Relaxed surfaces of CuAlTe2 (I-42d)

Miller indices refer to the conventional cell with roughly a = 6.0 Å, c = 12.0 Å. A slab's termination, or an adsorbate's site, needn't be the most stable one. Unless it was free, the lattice is the bulk crystal's, which may come from another functional.

A (110) slab with H2O added as an adsorbate (Al4Cu4H2OTe8), relaxed in r2SCAN+rVV10 with the first 8 atoms held:
19
Lattice="7.3359 0 0 -2.4057 6.9302 0 0 0 20.7167" pbc="T T F"
Te 2.199 6.141 5.703
Te -0.106 2.634 5.822
Cu 2.051 3.796 6.526
Al 6.751 0.182 6.553
Cu 3.668 0 8.045
Te 3.66 2.567 8.006
Al -1.203 3.465 8.045
Te -1.165 6.096 8.084
Te 2.495 6.106 10.11
Te -0.01 2.517 10.205
Al 2.461 3.462 10.182
Cu -2.321 6.808 10.314
Cu 5.825 3.849 11.709
Al 3.468 0.102 12.105
Te 3.635 2.717 12.42
Te -1.297 6.164 12.611
H 3.218 6.582 13.348
O 2.27 6.386 13.508
H 2.222 5.424 13.651
